Relaxed crystal structures

LuCo2Be3 (P6/mmm), relaxed in r2SCAN:
{"group": "P6/mmm", "cell": {"a": 4.761, "c": 3.553}, "sites": [["Lu", "1a", 0, 0, 0], ["Be", "3g", 0.5, 0, 0.5], ["Co", "2c", "1/3", "2/3", 0]]}
